Relaxed structures: In0.9375Ga0.0625As/In0.625Al0.375As on In0.75Al0.25As(001)

Each layer is strained to the substrate's lattice, and an alloy is one quasirandom cell.

A superlattice of the two layers (Al7As48GaIn40), relaxed in r2SCAN:
96
Lattice="8.4584 0 0 0 8.4584 0 0 0 36.0193" pbc="T T T"
In 0.018 0.004 0.803
In 0.017 4.224 0.849
In 4.214 0.005 0.854
In 4.213 4.224 0.861
As 6.359 0.006 2.349
As 2.102 0.016 2.395
As 2.112 4.214 2.413
As 6.348 4.224 2.368
In 6.349 2.11 3.908
In 2.111 6.349 3.916
In 6.348 6.349 3.89
In 2.111 2.11 3.974
As 4.238 6.347 5.433
As 8.45 6.345 5.44
As 4.259 2.113 5.484
As 8.43 2.114 5.491
In 4.258 4.253 7
In 8.431 4.253 7.003
In 4.258 8.436 7.001
In 8.43 8.435 7.003
As 2.115 -0.001 8.491
As 2.115 4.23 8.495
As 6.346 4.33 8.595
As 6.344 8.358 8.591
In 2.112 2.112 10.023
In 6.348 2.112 10.024
In 2.112 6.347 10.023
Ga 6.347 6.347 10.023
As 4.331 6.347 11.447
As 4.231 2.111 11.543
As 8.358 6.355 11.463
As 0 2.102 11.56
In 4.255 4.256 13.027
In 8.434 4.255 13.034
In 4.254 8.432 13.039
In 8.433 8.431 13.078
As 2.119 4.255 14.535
As 6.341 4.233 14.594
As 2.135 8.435 14.574
As 6.323 8.453 14.633
In 2.138 2.132 16.074
In 6.321 2.131 16.143
In 2.138 6.327 16.123
In 6.32 6.326 16.153
As 0.021 2.112 17.612
As 0.011 6.346 17.634
As 4.207 2.21 17.697
As 4.217 6.248 17.719
In 4.213 0.005 19.149
Al 4.214 4.224 19.116
In 0.016 0.006 19.158
In 0.015 4.223 19.151
As 6.225 4.224 20.527
As 2.234 4.226 20.579
As 2.117 0.002 20.711
As 6.341 0.004 20.661
In 6.303 2.157 22.134
In 6.303 6.301 22.126
In 2.158 2.155 22.193
In 2.158 6.303 22.188
As 8.433 2.227 23.649
As 8.432 6.231 23.645
As 4.26 2.116 23.772
As 4.26 6.343 23.768
Al 4.266 4.23 25.066
Al 8.414 4.23 25.056
Al 4.269 8.458 25.074
In 8.404 8.457 25.063
As 2.111 4.23 26.276
As 2.217 0 26.396
As 6.339 4.23 26.463
As 6.224 0 26.581
In 2.154 2.155 27.864
Al 6.308 2.15 27.862
In 2.154 6.303 27.865
Al 6.308 6.308 27.862
As 8.357 2.117 29.214
As 8.357 6.341 29.214
As 4.338 2.233 29.344
As 4.338 6.225 29.343
In 8.414 8.458 30.75
In 4.271 -0.001 30.755
Al 4.272 4.23 30.789
In 8.417 4.23 30.758
As 2.209 4.231 32.148
As 6.249 4.232 32.249
As 2.112 8.457 32.231
As 6.345 8.456 32.333
In 2.134 2.138 33.742
In 2.135 6.321 33.748
In 6.328 2.138 33.819
In 6.328 6.32 33.827
As 0.024 2.137 35.296
As 4.207 2.118 35.337
As 0.026 6.322 35.307
As 4.205 6.34 35.348
